Relaxed crystal structures

FePd (P4/mmm), relaxed in r2SCAN:
{"group": "P4/mmm", "cell": {"a": 2.706, "c": 3.738}, "sites": [["Fe", "1a", 0, 0, 0], ["Pd", "1d", 0.5, 0.5, 0.5]]}

Fe7Pd5 (P4/mmm), relaxed in r2SCAN:
{"group": "P4/mmm", "cell": {"a": 3.98, "c": 10.141}, "sites": [["Fe", "1a", 0, 0, 0], ["Pd", "1c", 0.5, 0.5, 0], ["Pd", "4i", 0, 0.5, 0.1874], ["Fe", "2g", 0, 0, 0.3529], ["Fe", "2h", 0.5, 0.5, 0.3524], ["Fe", "2e", 0, 0.5, 0.5]]}

FePd (Cmmm), relaxed in r2SCAN:
{"group": "Cmmm", "cell": {"a": 3.916, "b": 17.652, "c": 3.975}, "sites": [["Fe", "2a", 0, 0, 0], ["Pd", "2c", 0.5, 0, 0.5], ["Pd", "4i", 0, 0.3917, 0], ["Pd", "4j", 0, 0.1091, 0.5], ["Fe", "4i", 0, 0.2059, 0], ["Fe", "4j", 0, 0.2944, 0.5]]}

Rh2FeSn (I4/mmm), relaxed in r2SCAN:
{"group": "I4/mmm", "cell": {"a": 4.134, "c": 6.99}, "sites": [["Fe", "2a", 0, 0, 0], ["Sn", "2b", 0, 0, 0.5], ["Rh", "4d", 0, 0.5, 0.25]]}

Fe7Rh2Pd3 (P-4m2), relaxed in r2SCAN:
{"group": "P-4m2", "cell": {"a": 4.046, "c": 9.691}, "sites": [["Fe", "1a", 0, 0, 0], ["Pd", "1b", 0.5, 0.5, 0], ["Rh", "2g", 0, 0.5, 0.1902], ["Pd", "2g", 0, 0.5, 0.8141], ["Fe", "2e", 0, 0, 0.3501], ["Fe", "2f", 0.5, 0.5, 0.3494], ["Fe", "2g", 0, 0.5, 0.5002]]}

FePd (Pmmm), relaxed in r2SCAN:
{"group": "Pmmm", "cell": {"a": 3.871, "b": 3.856, "c": 11.031}, "sites": [["Fe", "1a", 0, 0, 0], ["Pd", "1f", 0.5, 0.5, 0], ["Pd", "2r", 0, 0.5, 0.1758], ["Pd", "2s", 0.5, 0, 0.1788], ["Fe", "2q", 0, 0, 0.3409], ["Fe", "2t", 0.5, 0.5, 0.3405], ["Fe", "1g", 0, 0.5, 0.5], ["Pd", "1d", 0.5, 0, 0.5]]}

Fe3RhPd2 (Pmm2), relaxed in r2SCAN:
{"group": "Pmm2", "cell": {"a": 4.091, "b": 4.099, "c": 9.763}, "sites": [["Fe", "1a", 0, 0, 0], ["Pd", "1d", 0.5, 0.5, -0.0052], ["Pd", "1b", 0, 0.5, 0.177], ["Rh", "1c", 0.5, 0, 0.1839], ["Fe", "1a", 0, 0, 0.339], ["Fe", "1d", 0.5, 0.5, 0.3377], ["Fe", "1b", 0, 0.5, 0.4933], ["Rh", "1c", 0.5, 0, 0.4929], ["Fe", "1a", 0, 0, 0.6457], ["Fe", "1d", 0.5, 0.5, 0.6464], ["Pd", "1b", 0, 0.5, 0.8076], ["Pd", "1c", 0.5, 0, 0.8096]]}

Fe3Pd2Pt (Pmmm), relaxed in r2SCAN:
{"group": "Pmmm", "cell": {"a": 3.788, "b": 3.835, "c": 11.383}, "sites": [["Fe", "1a", 0, 0, 0], ["Pt", "1f", 0.5, 0.5, 0], ["Pd", "2r", 0, 0.5, 0.1756], ["Pd", "2s", 0.5, 0, 0.1778], ["Fe", "2q", 0, 0, 0.3384], ["Fe", "2t", 0.5, 0.5, 0.3402], ["Fe", "1g", 0, 0.5, 0.5], ["Pt", "1d", 0.5, 0, 0.5]]}
